Relaxed point defects in Zn6VP3O16 (P1)

Each is one defect in a periodic cell, named by the atoms that it adds and removes. Nearby atoms may have rearranged, and its site needn't be the most stable one. Unless it was free, the lattice is the bulk crystal's, which may come from another functional.

Mo in place of one V atom (MoO48P9V2Zn18, charge -1), loosely relaxed in r2SCAN:
78
Lattice="-5.3471 -8.2924 0.0195 2.5834 -6.0055 7.6155 -8.0379 2.3235 7.6209" pbc="T T T"
O -2.951 -4.607 1.625
O -4.589 -8.997 1.657
Zn -4.768 -4.16 1.894
O -1.475 -1.47 2.437
O -5.942 -5.468 2.619
P -5.382 -9.557 2.897
O -3.162 -6.805 3.041
Mo -1.892 -5.362 3.112
O 0.599 -2.641 3.209
O -4.717 -2.654 3.257
O -8.284 -6.907 3.392
O -5.239 -8.646 4.096
O -5.232 -0.362 4.112
O -7.841 -4.326 4.33
O -2.171 -4.195 4.416
Zn -4.196 -7.155 4.663
Zn -9.618 -7.171 4.844
Zn -3.68 -11.282 4.859
Zn -3.567 -2.948 4.865
O -2.666 -9.748 5.405
O -5.006 -5.592 5.442
O -2.63 -1.359 5.368
O 0.356 -5.595 5.701
O -2.989 -7.469 6.316
O -8.37 -7.441 6.418
O -4.755 -3.351 6.43
O -4.828 -11.567 6.489
P -7.643 -0.537 6.494
P -7.754 -8.852 6.644
P -2.372 -8.879 6.598
P -5.318 -4.79 6.681
P -10.715 -4.717 6.658
P 0.01 -4.704 6.849
O -6.187 -0.349 6.909
O -0.915 -8.701 6.962
O -6.309 -8.681 7.076
O -6.773 -4.683 7.077
O -1.451 -4.629 7.254
Zn -4.998 -9.965 7.625
Zn -2.704 -6.024 7.633
Zn -5.113 -1.774 7.589
Zn -10.296 -1.716 7.57
Zn -8.057 -5.957 7.671
O -8.428 -1.155 7.698
O -8.554 -9.508 7.83
O -3.12 -9.457 7.866
O -4.552 -5.397 7.917
O -9.881 -5.272 7.881
O 0.824 -5.209 8.101
O -5.81 -10.654 9.248
O -5.984 -2.391 9.213
O -1.912 -6.683 9.332
O -7.278 -6.617 9.376
Zn -7.65 -10.142 9.461
Zn -10.8 -5.979 9.53
Zn -7.911 -1.882 9.525
Zn -5.396 -6.079 9.626
Zn -0.08 -6.035 9.691
O -4.166 -7.487 10.008
O -3.431 -3.241 10.047
O -9.546 -7.329 10.083
P -2.755 -7.271 10.528
V -5.044 -3.079 10.542
V -4.985 -11.345 10.646
P -8.11 -7.258 10.557
O -7.545 -8.699 10.765
O -5.663 -4.667 10.917
O -8.54 -4.085 11.003
O -10.589 -10.377 11.898
O -7.84 -6.567 11.869
Zn -7.12 -4.821 12.307
Zn -6.399 -8.862 12.411
O -5.244 -7.42 12.893
O -7.898 -11.589 13.06
O -5.691 -5.145 13.851
O -7.585 -9.297 13.952
O -9.571 -10.621 14.734
Zn -5.484 -3.712 15.169

Mo in place of one V atom (MoO48P9V2Zn18, atomic moments summing to 0.9 μB), loosely relaxed in r2SCAN:
78
Lattice="-5.3471 -8.2924 0.0195 2.5834 -6.0055 7.6155 -8.0379 2.3235 7.6209" pbc="T T T"
O -4.593 -8.937 1.709
O -3.022 -4.691 1.674
Zn -4.858 -4.126 1.901
O -1.482 -1.465 2.398
O -5.906 -5.568 2.591
P -5.412 -9.547 2.909
Mo -2.051 -5.368 3.162
O -4.764 -2.643 3.228
O 0.583 -2.646 3.183
O -8.266 -6.957 3.332
O -2.902 -7.03 3.371
O -5.284 -8.683 4.137
O -5.241 -0.374 4.145
O -7.803 -4.393 4.309
O -2.26 -4.064 4.332
Zn -3.652 -11.264 4.831
Zn -9.572 -7.174 4.808
Zn -4.259 -7.236 4.826
Zn -3.634 -2.865 4.853
O -2.673 -9.729 5.386
O -2.638 -1.327 5.361
O 0.039 -5.712 5.482
O -10.477 -5.647 5.527
O -5.034 -5.594 5.467
O -4.873 -11.691 6.353
O -3.023 -7.51 6.416
O -8.314 -7.415 6.408
O -4.793 -3.316 6.39
P -2.398 -8.922 6.63
P -7.693 -8.825 6.625
P -7.693 -0.565 6.605
P -10.714 -4.753 6.715
P -0.122 -4.802 6.68
P -5.355 -4.748 6.678
O -0.944 -8.768 7.027
O -6.23 -8.69 7.004
O -6.239 -0.392 7.009
O -6.812 -4.619 7.063
O -1.549 -4.625 7.157
Zn -5.048 -10.105 7.531
Zn -4.978 -1.727 7.544
Zn 2.556 -5.989 7.605
Zn -10.325 -1.783 7.593
Zn -2.777 -6.003 7.652
Zn -8.071 -5.921 7.654
O -3.169 -9.577 7.841
O -8.452 -9.48 7.845
O -8.449 -1.213 7.832
O 0.712 -5.363 7.894
O -4.595 -5.319 7.936
O -9.908 -5.292 7.962
O -5.781 -10.676 9.23
O -5.688 -2.361 9.228
O -1.972 -6.651 9.338
O -7.29 -6.61 9.339
Zn -7.593 -10.055 9.527
Zn -7.52 -1.794 9.468
Zn -10.775 -6.062 9.606
Zn -0.117 -6.064 9.587
Zn -5.438 -6.04 9.611
O -9.53 -7.451 10.038
O -4.22 -7.449 10.041
O -8.366 -3.327 10.246
O -3.249 -3.213 10.241
P -8.118 -7.212 10.539
P -2.802 -7.247 10.536
V -4.956 -11.403 10.61
V -4.892 -3.081 10.625
O -7.466 -8.596 10.857
O -5.596 -4.653 10.958
O -8.006 -6.328 11.751
O -10.559 -10.387 11.963
Zn -6.966 -4.846 12.374
Zn -6.331 -8.958 12.466
O -5.362 -7.404 12.992
O -7.553 -9.344 13.997
O -5.742 -5.167 13.983
O -9.574 -10.605 14.765

Mo in place of one V atom (MoO96P18V5Zn36, charge +1), relaxed in r2SCAN:
156
Lattice="-8.0622 -5.9811 7.6321 -2.632 -10.6037 -7.5932 10.6214 -8.329 -0.0054" pbc="T T T"
Zn 7.962 -18.914 -7.595
O 2.282 -14.174 -7.381
O 4.99 -15.32 -5.992
O -1.875 -11.244 -5.878
Zn 3.166 -14.716 -5.697
Zn 5.297 -18.989 -5.623
Zn -0.013 -10.791 -5.647
O -4.114 -12.077 -5.181
O 1.241 -12.116 -5.169
O 2.133 -16.18 -5.03
O 7.478 -16.182 -5.042
P -2.7 -11.865 -4.683
P 2.659 -11.867 -4.685
V 0.5 -16.022 -4.609
V 5.835 -16.03 -4.619
O -2.048 -13.246 -4.376
O 3.308 -13.25 -4.372
O -0.237 -17.578 -4.273
O 5.119 -17.591 -4.275
O -0.204 -9.312 -4.258
O -2.582 -10.992 -3.461
O 2.762 -10.973 -3.478
O 2.75 -19.28 -3.447
O -5.079 -14.998 -3.274
O 0.238 -15.012 -3.299
O 5.571 -15.017 -3.314
O 0.215 -6.638 -3.286
Zn -1.577 -17.805 -2.82
Zn 3.776 -17.793 -2.831
Zn -6.219 -13.578 -2.76
Zn -0.896 -13.593 -2.766
Zn 4.442 -13.59 -2.756
Zn 3.821 -9.527 -2.803
Zn -1.625 -9.564 -2.704
Zn -0.971 -5.172 -2.742
O 0.035 -20.32 -2.24
O -5.265 -12.013 -2.23
O 0.049 -12.018 -2.243
O 5.403 -12.029 -2.234
O 2.828 -7.994 -2.178
O -2.472 -16.265 -2.123
O 2.882 -16.265 -2.118
O -2.387 -7.914 -2.142
O 3.217 -5.705 -1.272
O -5.65 -18.091 -1.186
O -0.33 -18.083 -1.234
O -7.428 -13.959 -1.204
O -2.124 -13.973 -1.247
O 3.218 -13.969 -1.236
O -5.602 -9.771 -1.234
O -0.294 -9.794 -1.228
O 5.039 -9.8 -1.232
O -2.109 -5.64 -1.212
P 0.283 -19.491 -1.01
P -4.989 -11.18 -1.008
P 0.338 -11.206 -1.005
P 5.667 -11.207 -0.998
P 2.622 -7.118 -0.959
P 0.378 -2.89 -0.996
P -8.011 -15.371 -0.859
P -2.706 -15.39 -0.921
P 2.635 -15.386 -0.92
P -2.674 -7.07 -0.918
O -3.566 -19.333 -0.577
O 1.734 -19.323 -0.589
O -3.533 -11.032 -0.604
O 1.793 -11.038 -0.623
O 7.122 -11.035 -0.604
O 1.833 -2.737 -0.598
O -4.147 -15.234 -0.476
O 1.189 -15.232 -0.493
O 1.179 -6.95 -0.528
O 6.52 -6.96 -0.517
O -4.124 -6.944 -0.511
O -9.454 -15.214 -0.425
Zn -2.364 -20.724 -0.073
Zn -2.289 -12.399 -0.083
Zn 3.023 -12.393 -0.061
Zn -7.632 -12.333 -0.146
Zn 3.045 -4.131 -0.087
Zn -5.385 -16.59 0.042
Zn -0.063 -16.579 0.004
Zn 5.253 -16.612 0.032
Zn -0.047 -8.298 0.039
Zn 5.277 -8.306 0.025
Zn -2.278 -4.055 -0.023
O -0.493 -20.141 0.202
O -5.766 -11.814 0.222
O -0.423 -11.848 0.217
O 4.899 -11.847 0.222
O -0.396 -3.533 0.219
O -1.9 -15.946 0.317
O 3.429 -15.95 0.324
O 3.423 -7.692 0.27
O 8.761 -7.68 0.29
O -1.884 -7.646 0.316
O -7.208 -15.894 0.405
O -8.413 -12.953 1.605
O -3.035 -12.993 1.606
O 2.276 -12.986 1.629
O -3.043 -4.679 1.637
O 2.292 -4.706 1.605
O -4.594 -17.24 1.741
O 0.731 -17.234 1.715
O 0.751 -8.954 1.721
O 6.071 -8.95 1.722
O -4.575 -8.939 1.734
Zn 0.321 -20.649 1.883
Zn 0.45 -12.407 1.904
Zn 5.761 -12.401 1.909
Zn -4.79 -12.288 1.851
Zn 0.475 -4.114 1.894
Zn -2.734 -16.657 1.995
Zn 2.591 -16.66 1.996
Zn -2.715 -8.354 2.004
Zn 2.609 -8.371 1.984
O -1.507 -18.057 2.435
O -6.823 -9.751 2.445
O -1.498 -9.768 2.417
O 3.832 -9.767 2.431
O -0.585 -13.866 2.578
O 4.742 -13.865 2.592
O -5.868 -13.777 2.574
O -0.571 -5.563 2.565
P -0.089 -17.831 2.915
P -0.081 -9.555 2.919
P -5.405 -9.525 2.939
P 5.248 -9.55 2.926
Mo -7.553 -13.683 3.015
V -2.213 -13.707 3
V 3.11 -13.707 3.008
V -2.197 -5.402 3.005
O 0.554 -19.235 3.216
O 0.553 -10.948 3.23
O 5.883 -10.944 3.237
O -2.949 -15.262 3.34
O 2.386 -15.271 3.341
O -4.773 -10.926 3.251
O -2.926 -6.961 3.345
O 0.04 -8.683 4.139
O 0.057 -16.987 4.152
O -5.274 -8.654 4.157
O -2.489 -12.692 4.303
O 2.851 -12.71 4.329
Zn 1.076 -15.506 4.808
Zn 1.705 -11.284 4.832
Zn -4.237 -7.191 4.814
Zn -3.611 -11.266 4.858
O -7.94 -9.694 5.396
O -2.661 -9.706 5.386
O 0.141 -13.981 5.481
O -5.13 -5.662 5.553
O 0.488 -11.686 6.361
O -8.308 -7.465 6.399
P -2.39 -8.895 6.627
P -0.1 -13.101 6.68
